Relaxed structures: In0.125Ga0.875As/GaAs0.75P0.25 on GaAs(001)

Each layer is strained to the substrate's lattice, and an alloy is one quasirandom cell.

A superlattice of the two layers (As42Ga44In4P6), relaxed in r2SCAN:
96
Lattice="7.9917 0 0 0 7.9917 0 0 0 33.9053" pbc="T T T"
Ga 0.029 4.027 0.748
Ga 3.975 4.062 0.719
Ga 3.984 7.926 0.703
In 0.018 7.977 0.736
As 5.991 4.103 2.099
As 2.01 4.009 2.2
As 5.893 7.886 2.182
As 2.101 7.986 2.261
Ga 2.032 2.013 3.644
In 5.972 2.02 3.625
Ga 2.013 5.985 3.657
Ga 5.978 5.974 3.652
As 0.09 1.997 5.119
As 3.997 5.979 5.089
As 7.99 5.994 5.063
As 3.914 2.005 5.166
Ga 0.015 4.006 6.508
Ga 3.983 4.009 6.52
Ga 0.013 7.981 6.511
Ga 3.983 7.974 6.522
As 5.995 0 7.925
As 2.009 4.006 7.925
As 5.984 3.994 7.906
As 1.996 7.98 7.945
Ga 2.011 2.011 9.336
Ga 5.977 2.009 9.338
Ga 2.009 5.981 9.333
Ga 5.975 5.981 9.334
As 0 2.081 10.711
As 0.009 5.912 10.689
As 3.991 1.991 10.791
As 3.977 5.996 10.769
Ga 0.017 4.01 12.187
Ga 3.98 4.006 12.193
In 0.026 7.98 12.22
Ga 3.968 7.976 12.215
As 1.997 3.991 13.647
As 5.997 4.078 13.564
As 5.897 7.898 13.666
As 2.09 0.006 13.774
Ga 2.014 2.037 15.141
In 5.985 2.02 15.122
Ga 2.015 5.956 15.118
Ga 5.973 5.962 15.104
As 3.999 5.953 16.549
As 7.986 5.976 16.512
As 0.088 2.01 16.631
As 3.912 2.029 16.646
Ga 3.976 7.967 17.948
Ga 4.018 4.015 18.035
Ga 7.968 4.029 18.01
Ga 0.022 7.954 17.959
As 5.987 7.979 19.33
As 1.997 4.028 19.411
P 5.993 4.01 19.352
As 2.007 7.956 19.393
Ga 5.993 2.04 20.682
Ga 5.953 5.954 20.73
Ga 1.998 1.995 20.761
Ga 2.046 5.994 20.843
As 4.023 2.003 22.127
As 7.963 2.001 22.127
P 4.034 5.986 22.145
As 7.961 5.99 22.142
Ga 7.932 0 23.531
Ga 4.049 4.036 23.506
Ga 7.938 3.996 23.538
Ga 4.056 7.949 23.494
As 2.003 4.003 24.874
P 5.988 4.001 24.882
As 2.003 7.985 24.869
P 5.988 7.987 24.876
Ga 5.99 1.994 26.188
Ga 5.997 5.998 26.196
Ga 2.001 2.002 26.27
Ga 1.994 5.991 26.284
As 4.023 1.997 27.629
As 7.964 2.003 27.648
As 4.023 5.998 27.635
As 7.964 5.99 27.653
Ga 4.013 0.005 29.036
Ga 4.056 3.994 29.025
Ga 7.931 4 29.079
Ga 7.974 7.989 29.055
As 2.009 0.005 30.434
As 2.028 3.996 30.386
P 5.962 4.004 30.43
As 5.982 7.99 30.475
Ga 2.02 2.024 31.819
Ga 5.969 2.066 31.803
Ga 5.93 5.932 31.831
Ga 2.063 5.974 31.81
As 0.018 5.9 33.126
As 7.989 2.105 33.172
P 3.977 5.983 33.217
As 3.997 2.008 33.263
